Relaxed structures: F-43m ZnSe(110) on P2/c GdTaO4(001)

4 cells of ZnSe(110) on 3 of GdTaO4(001), with [001] along [010]; the film is strained by −3.2% and −3.4% in the plane and +2.7% along its normal. The learned potential PET-MAD placed the film on the substrate, for up to three pairs of terminations. DFT then relaxed up to 6 Å on each side of the interface, with the rest of the substrate held and the rest of the film rigid, and the same atoms of each slab alone.

The strained slab of F-43m ZnSe(110) alone (40 Se and 40 Zn atoms), relaxed in r2SCAN+rVV10:
80
Lattice="0 5.4617 0 -15.4229 0 0 0 0 32" pbc="T T F"
Se -13.545 1.434 6.588
Se -9.69 1.433 6.588
Se -5.833 1.433 6.588
Se -1.979 1.433 6.588
Zn -11.619 2.592 7.259
Zn -7.763 2.592 7.26
Zn -3.908 2.592 7.258
Zn -0.052 2.592 7.259
Zn -13.542 0.3 8.732
Zn -9.687 0.3 8.732
Zn -5.829 0.3 8.732
Zn -1.974 0.3 8.732
Se -11.616 4.317 8.88
Se -7.759 4.319 8.88
Se -3.902 4.317 8.879
Se -0.048 4.317 8.879
Se -13.542 1.557 10.855
Se -9.686 1.557 10.855
Se -5.831 1.557 10.855
Se -1.975 1.557 10.855
Zn -11.613 2.991 10.916
Zn -7.757 2.991 10.915
Zn -3.902 2.991 10.915
Zn -0.046 2.99 10.915
Zn -13.542 0.28 12.928
Zn -9.687 0.28 12.928
Zn -5.831 0.28 12.928
Zn -1.975 0.28 12.928
Se -11.614 4.315 12.928
Se -7.758 4.315 12.928
Se -3.903 4.315 12.928
Se -0.047 4.315 12.928
Se -13.542 1.584 14.977
Se -9.686 1.584 14.977
Se -5.831 1.584 14.977
Se -1.975 1.584 14.977
Zn -11.614 3.01 14.976
Zn -7.759 3.01 14.976
Zn -3.903 3.01 14.976
Zn -0.047 3.01 14.976
Zn -13.542 0.28 17.025
Zn -9.687 0.28 17.025
Zn -5.831 0.28 17.025
Zn -1.975 0.28 17.025
Se -11.614 4.315 17.025
Se -7.758 4.315 17.025
Se -3.903 4.315 17.025
Se -0.047 4.315 17.025
Se -13.542 1.584 19.074
Se -9.686 1.584 19.074
Se -5.831 1.584 19.074
Se -1.975 1.584 19.074
Zn -11.614 3.01 19.074
Zn -7.759 3.01 19.074
Zn -3.903 3.01 19.074
Zn -0.047 3.01 19.074
Zn -13.541 0.262 21.086
Zn -9.686 0.262 21.086
Zn -5.83 0.262 21.086
Zn -1.974 0.262 21.086
Se -11.614 4.289 21.148
Se -7.758 4.289 21.148
Se -3.903 4.289 21.148
Se -0.047 4.289 21.148
Se -13.544 1.59 23.122
Se -9.689 1.59 23.122
Se -5.833 1.59 23.122
Se -1.977 1.59 23.122
Zn -11.616 3.034 23.271
Zn -7.76 3.034 23.271
Zn -3.905 3.034 23.271
Zn -0.049 3.034 23.271
Zn -13.55 5.324 24.741
Zn -9.694 5.324 24.741
Zn -5.839 5.324 24.741
Zn -1.983 5.324 24.741
Se -11.621 4.169 25.412
Se -7.765 4.169 25.412
Se -3.91 4.169 25.412
Se -0.054 4.169 25.412
